Relaxed structures from a DFT study of Al substituting for Si at the (211) twin boundary in C11b WSi2

They can include metastable forms and reference structures, such as a clean host or a free molecule. Learned potentials proposed many of the starting structures, and made any amorphous part.

A slab (AlSi107W54), relaxed in r2SCAN with the first 27 atoms held:
162
Lattice="9.3358 3.9674 0 -2.8725 7.9348 0 0 0 38.05" pbc="T T F"
Si 0.029 4.459 16.328
Si 7.211 4.459 16.328
Si 2.183 8.426 16.328
W 5.057 3.091 16.752
W 0.03 7.058 16.752
W 7.212 7.058 16.752
Si 2.868 1.698 17.099
Si 5.023 5.665 17.099
Si 7.177 9.633 17.099
W 0.805 2.892 18.322
Si 3.208 4.113 18.301
Si 0.98 5.388 18.327
Si 8.161 5.387 18.327
W 2.959 6.859 18.322
Si -1.819 8.081 18.301
Si 5.363 8.081 18.301
Si 3.134 9.355 18.327
W 5.113 10.826 18.322
Si 2.838 1.694 19.545
Si 4.993 5.662 19.545
Si 7.147 9.629 19.545
W 5.024 3.082 19.888
W -0.003 7.05 19.888
W 7.179 7.05 19.888
Si 0.002 4.45 20.311
Si 7.183 4.449 20.311
Si 2.156 8.417 20.311
Si 1.235 6.333 6.495
Si 8.417 6.333 6.495
Si 3.39 10.3 6.495
W -0.725 4.82 7.058
W 6.456 4.82 7.058
W 1.429 8.787 7.058
Si 4.274 3.495 7.414
Si -0.753 7.462 7.414
Si 6.428 7.462 7.414
Si 2.178 2.006 7.846
Si 4.332 5.973 7.846
Si 6.487 9.94 7.846
W 0.004 0.66 8.361
W 2.159 4.628 8.361
W 4.313 8.595 8.361
Si 0.028 3.203 8.73
Si 7.209 3.203 8.73
Si 2.182 7.17 8.73
Si 0.005 5.776 9.274
Si 7.186 5.776 9.274
Si 2.159 9.744 9.274
W 5.041 4.365 9.784
W 0.014 8.332 9.784
W 7.196 8.332 9.784
Si 2.884 2.96 10.198
Si -2.143 6.928 10.198
Si 5.039 6.928 10.198
Si 0.731 1.537 10.645
Si 2.886 5.505 10.645
Si 5.04 9.472 10.645
W 0.737 4.107 11.155
W 7.919 4.107 11.155
W 2.892 8.074 11.155
Si 5.769 2.705 11.622
Si 0.742 6.672 11.622
Si 7.923 6.672 11.622
Si -1.42 5.253 12.09
Si 5.761 5.253 12.09
Si 0.734 9.221 12.09
W 3.609 3.849 12.567
W -1.418 7.816 12.567
W 5.763 7.816 12.567
Si 1.462 2.45 13.047
Si 3.617 6.418 13.047
Si 5.771 10.385 13.047
Si 1.448 4.995 13.471
Si 8.629 4.995 13.471
Si 3.602 8.963 13.471
W -0.699 3.582 13.981
W 6.483 3.582 13.981
W 1.456 7.549 13.981
Si 4.333 2.186 14.458
Si -0.694 6.153 14.458
Si 6.487 6.154 14.457
Si 4.301 4.723 14.889
Si -0.726 8.69 14.889
Si 6.455 8.69 14.889
W 2.158 3.326 15.371
W 4.313 7.293 15.372
W 6.467 11.26 15.371
Si 0.05 1.916 15.871
Si 2.204 5.884 15.871
Si 4.358 9.851 15.871
Si 0.023 1.909 20.77
Si 2.177 5.877 20.771
Si 4.331 9.844 20.771
W 2.13 3.316 21.28
W 4.284 7.284 21.28
W 6.438 11.251 21.28
Si 4.271 4.712 21.751
Si -0.756 8.68 21.751
Si 6.426 8.679 21.751
Si 4.302 2.175 22.184
Si -0.724 6.143 22.185
Si 6.457 6.142 22.184
W -0.732 3.571 22.656
W 6.45 3.57 22.657
W 1.423 7.538 22.657
Si 1.416 4.989 23.17
Si 8.597 4.988 23.168
Si 3.569 8.954 23.169
Si 1.432 2.443 23.59
Si 3.586 6.409 23.59
Si 5.741 10.376 23.589
W 3.581 3.84 24.087
W -1.448 7.807 24.085
W 5.734 7.807 24.087
Si -1.449 5.238 24.561
Si 5.731 5.239 24.56
Si 0.703 9.206 24.561
Si 5.732 2.697 25.027
Si 0.703 6.664 25.034
Si 7.887 6.665 25.027
W 0.699 4.099 25.478
W 7.884 4.097 25.478
W 2.857 8.064 25.483
Si 0.708 1.534 25.961
Si 2.861 5.503 25.965
Si 5.016 9.467 25.962
Si 2.859 2.953 26.441
Si -2.161 6.915 26.434
Si 5.015 6.916 26.438
W 5.024 4.355 26.898
W -0.015 8.322 26.89
W 7.17 8.32 26.893
Si -0.01 5.751 27.43
Si 7.167 5.754 27.401
Si 2.137 9.717 27.398
Si -0.017 3.208 27.862
Si 7.161 3.207 27.86
Si 2.118 7.17 27.89
W -0.019 0.642 28.268
W 2.148 4.596 28.261
W 4.296 8.574 28.275
Si 2.13 2.057 28.785
Si 4.26 6.022 28.79
Si 6.439 9.995 28.78
Si 4.314 3.442 29.297
Si -0.695 7.415 29.327
Si 6.457 7.415 29.314
W -0.787 4.846 29.697
W 6.432 4.873 29.694
W 1.414 8.873 29.677
Si -0.723 2.254 30.204
Si 3.583 10.181 30.209
Al 1.399 6.259 30.373
Si 8.556 3.742 30.636
Si 1.401 3.769 30.639
Si 3.526 7.691 30.652
W 1.398 1.106 30.997
W 3.666 5.022 31.029
W 5.706 9.041 30.993
Si 3.383 2.595 31.548
Si -1.636 6.575 31.535
Si 5.556 6.593 31.551

A slab (AlSi107W54), relaxed in r2SCAN with the first 27 atoms held:
162
Lattice="9.3358 3.9674 0 -2.8725 7.9348 0 0 0 38.05" pbc="T T F"
Si 0.029 4.459 16.328
Si 7.211 4.459 16.328
Si 2.183 8.426 16.328
W 5.057 3.091 16.752
W 0.03 7.058 16.752
W 7.212 7.058 16.752
Si 2.868 1.698 17.099
Si 5.023 5.665 17.099
Si 7.177 9.633 17.099
W 0.805 2.892 18.322
Si 3.208 4.113 18.301
Si 0.98 5.388 18.327
Si 8.161 5.387 18.327
W 2.959 6.859 18.322
Si -1.819 8.081 18.301
Si 5.363 8.081 18.301
Si 3.134 9.355 18.327
W 5.113 10.826 18.322
Si 2.838 1.694 19.545
Si 4.993 5.662 19.545
Si 7.147 9.629 19.545
W 5.024 3.082 19.888
W -0.003 7.05 19.888
W 7.179 7.05 19.888
Si 0.002 4.45 20.311
Si 7.183 4.449 20.311
Si 2.156 8.417 20.311
Si 1.235 6.333 6.495
Si 8.416 6.333 6.495
Si 3.389 10.3 6.495
W -0.725 4.819 7.058
W 6.456 4.819 7.058
W 1.429 8.787 7.058
Si 4.274 3.494 7.414
Si -0.753 7.462 7.414
Si 6.428 7.462 7.414
Si 2.178 2.005 7.846
Si 4.332 5.973 7.846
Si 6.487 9.94 7.846
W 0.004 0.66 8.361
W 2.158 4.627 8.361
W 4.313 8.595 8.361
Si 0.028 3.203 8.73
Si 7.209 3.203 8.73
Si 2.182 7.17 8.73
Si 0.004 5.776 9.274
Si 7.186 5.776 9.274
Si 2.159 9.743 9.274
W 5.041 4.364 9.784
W 0.014 8.332 9.784
W 7.196 8.332 9.784
Si 2.884 2.96 10.198
Si -2.143 6.928 10.198
Si 5.039 6.928 10.198
Si 0.731 1.537 10.645
Si 2.885 5.505 10.645
Si 5.04 9.472 10.645
W 0.737 4.107 11.155
W 7.918 4.106 11.155
W 2.892 8.074 11.155
Si 5.769 2.705 11.622
Si 0.742 6.672 11.622
Si 7.923 6.672 11.622
Si -1.421 5.253 12.09
Si 5.761 5.253 12.09
Si 0.734 9.22 12.09
W 3.608 3.849 12.567
W -1.419 7.816 12.567
W 5.763 7.816 12.567
Si 1.462 2.45 13.047
Si 3.616 6.418 13.047
Si 5.771 10.385 13.047
Si 1.448 4.995 13.471
Si 8.629 4.995 13.471
Si 3.602 8.962 13.471
W -0.699 3.582 13.981
W 6.483 3.582 13.981
W 1.456 7.549 13.981
Si 4.332 2.186 14.458
Si -0.694 6.153 14.457
Si 6.487 6.153 14.457
Si 4.301 4.723 14.889
Si -0.726 8.69 14.889
Si 6.455 8.69 14.889
W 2.158 3.326 15.371
W 4.313 7.293 15.372
W 6.467 11.26 15.371
Si 0.05 1.917 15.871
Si 2.204 5.884 15.871
Si 4.358 9.851 15.871
Si 0.022 1.91 20.77
Si 2.177 5.877 20.77
Si 4.331 9.844 20.771
W 2.13 3.317 21.28
W 4.284 7.284 21.28
W 6.438 11.251 21.28
Si -0.757 8.68 21.75
Si 4.271 4.713 21.75
Si 6.425 8.68 21.751
Si 4.302 2.176 22.184
Si -0.725 6.143 22.184
Si 6.456 6.144 22.185
W -0.733 3.571 22.657
W 6.449 3.572 22.657
W 1.422 7.539 22.656
Si 1.415 4.989 23.168
Si 8.596 4.989 23.168
Si 3.569 8.956 23.17
Si 1.431 2.443 23.588
Si 3.585 6.411 23.59
Si 5.739 10.377 23.59
W 3.58 3.842 24.087
W -1.449 7.808 24.084
W 5.734 7.809 24.088
Si -1.452 5.239 24.561
Si 5.73 5.241 24.561
Si 0.703 9.208 24.558
Si 5.731 2.7 25.029
Si 0.704 6.667 25.028
Si 7.885 6.666 25.029
W 0.701 4.1 25.477
W 7.882 4.099 25.479
W 2.852 8.067 25.479
Si 0.706 1.536 25.959
Si 2.861 5.507 25.968
Si 5.009 9.468 25.972
Si 2.862 2.954 26.432
Si -2.167 6.917 26.432
Si 5.014 6.917 26.438
W 5.017 4.362 26.901
W -0.016 8.322 26.885
W 7.174 8.322 26.902
Si -0.014 5.757 27.402
Si 7.158 5.753 27.412
Si 2.135 9.724 27.401
Si -0.024 3.211 27.858
Si 7.156 3.206 27.865
Si 2.141 7.184 27.885
W -0.019 0.646 28.266
W 2.129 4.617 28.268
W 4.3 8.588 28.257
Si 2.124 2.063 28.772
Si 4.28 6.035 28.811
Si 6.428 9.991 28.777
Si 4.312 3.446 29.309
Si -0.723 7.416 29.307
Si 6.453 7.423 29.328
W -0.74 4.876 29.696
W 6.441 4.864 29.71
W 1.35 8.866 29.662
Si -0.726 2.249 30.209
Si 1.435 6.22 30.222
Si 3.584 10.155 30.229
Si 1.376 3.736 30.634
Si 8.567 3.729 30.632
Al 3.446 7.722 30.79
W 1.395 1.099 30.99
W 3.571 5.021 31.012
W 5.774 9.055 31.019
Si 3.368 2.585 31.544
Si -1.62 6.58 31.541
Si 5.522 6.577 31.532

A slab (AlSi107W54), relaxed in r2SCAN with the first 27 atoms held:
162
Lattice="9.3358 3.9674 0 -2.8725 7.9348 0 0 0 38.05" pbc="T T F"
Si 0.029 4.459 16.328
Si 7.211 4.459 16.328
Si 2.183 8.426 16.328
W 5.057 3.091 16.752
W 0.03 7.058 16.752
W 7.212 7.058 16.752
Si 2.868 1.698 17.099
Si 5.023 5.665 17.099
Si 7.177 9.633 17.099
W 0.805 2.892 18.322
Si 3.208 4.113 18.301
Si 0.98 5.388 18.327
Si 8.161 5.387 18.327
W 2.959 6.859 18.322
Si -1.819 8.081 18.301
Si 5.363 8.081 18.301
Si 3.134 9.355 18.327
W 5.113 10.826 18.322
Si 2.838 1.694 19.545
Si 4.993 5.662 19.545
Si 7.147 9.629 19.545
W 5.024 3.082 19.888
W -0.003 7.05 19.888
W 7.179 7.05 19.888
Si 0.002 4.45 20.311
Si 7.183 4.449 20.311
Si 2.156 8.417 20.311
Si 1.236 6.333 6.495
Si 8.417 6.333 6.495
Si 3.39 10.3 6.495
W -0.725 4.82 7.058
W 6.457 4.819 7.058
W 1.43 8.787 7.058
Si 4.274 3.494 7.414
Si -0.753 7.462 7.414
Si 6.428 7.462 7.414
Si 2.178 2.005 7.846
Si 4.333 5.973 7.846
Si 6.487 9.94 7.846
W 0.004 0.66 8.361
W 2.159 4.627 8.361
W 4.313 8.595 8.361
Si 0.028 3.203 8.73
Si 7.21 3.203 8.73
Si 2.183 7.17 8.73
Si 0.005 5.776 9.274
Si 7.186 5.776 9.274
Si 2.159 9.743 9.274
W 5.042 4.364 9.784
W 0.015 8.332 9.784
W 7.196 8.332 9.784
Si 2.884 2.96 10.198
Si -2.142 6.928 10.198
Si 5.039 6.928 10.198
Si 0.731 1.537 10.645
Si 2.886 5.505 10.645
Si 5.04 9.472 10.645
W 0.737 4.107 11.155
W 7.919 4.106 11.155
W 2.892 8.074 11.155
Si 5.769 2.704 11.622
Si 0.742 6.672 11.622
Si 7.923 6.672 11.622
Si -1.42 5.253 12.09
Si 5.761 5.253 12.09
Si 0.734 9.221 12.09
W 3.609 3.849 12.567
W -1.418 7.816 12.567
W 5.763 7.816 12.567
Si 1.462 2.45 13.047
Si 3.617 6.418 13.047
Si 5.771 10.385 13.047
Si 1.448 4.995 13.471
Si 8.629 4.995 13.471
Si 3.602 8.963 13.471
W -0.698 3.582 13.981
W 6.483 3.582 13.981
W 1.456 7.549 13.981
Si 4.333 2.186 14.458
Si -0.694 6.153 14.457
Si 6.487 6.153 14.457
Si 4.301 4.723 14.889
Si -0.726 8.69 14.889
Si 6.455 8.69 14.889
W 2.158 3.326 15.371
W 4.313 7.293 15.371
W 6.467 11.26 15.371
Si 0.05 1.916 15.871
Si 2.204 5.884 15.871
Si 4.359 9.851 15.871
Si 0.023 1.909 20.771
Si 2.178 5.876 20.77
Si 4.332 9.844 20.771
W 2.13 3.316 21.28
W 4.285 7.284 21.28
W 6.438 11.251 21.279
Si 4.271 4.712 21.752
Si -0.756 8.679 21.752
Si 6.426 8.679 21.751
Si 4.303 2.174 22.185
Si -0.725 6.143 22.187
Si 6.458 6.142 22.185
W -0.733 3.57 22.655
W 6.449 3.57 22.656
W 1.423 7.538 22.655
Si 1.415 4.987 23.167
Si 8.598 4.987 23.169
Si 3.57 8.955 23.169
Si 1.43 2.44 23.592
Si 3.586 6.409 23.59
Si 5.741 10.376 23.59
W 3.581 3.839 24.088
W -1.449 7.806 24.084
W 5.736 7.806 24.087
Si -1.451 5.237 24.561
Si 5.732 5.237 24.56
Si 0.703 9.206 24.56
Si 5.732 2.695 25.032
Si 0.704 6.662 25.03
Si 7.89 6.661 25.029
W 0.7 4.097 25.473
W 7.884 4.096 25.475
W 2.86 8.066 25.478
Si 0.717 1.532 25.986
Si 2.861 5.502 25.959
Si 5.014 9.467 25.962
Si 2.858 2.951 26.445
Si -2.166 6.912 26.435
Si 5.016 6.915 26.433
W 5.019 4.353 26.898
W 0 8.294 26.875
W 7.169 8.315 26.899
Si -0.025 5.756 27.412
Si 7.16 5.75 27.405
Si 2.116 9.712 27.421
Si -0.017 3.211 27.865
Si 7.158 3.201 27.859
Si 2.132 7.175 27.861
W -0.055 0.617 28.27
W 2.134 4.643 28.265
W 4.289 8.577 28.268
Al 2.131 2.069 28.788
Si 4.278 6.024 28.782
Si 6.432 9.988 28.781
Si 4.306 3.453 29.314
Si -0.731 7.447 29.333
Si 6.465 7.409 29.319
W -0.756 4.882 29.697
W 6.429 4.87 29.697
W 1.441 8.819 29.741
Si -0.707 2.239 30.205
Si 1.423 6.218 30.215
Si 3.587 10.184 30.215
Si 8.54 3.727 30.647
Si 1.363 3.751 30.641
Si 3.544 7.696 30.639
W 3.56 5.066 31
W 5.714 9.02 30.997
W 1.376 1.069 31.065
Si 3.353 2.59 31.509
Si -1.671 6.56 31.562
Si 5.528 6.569 31.555
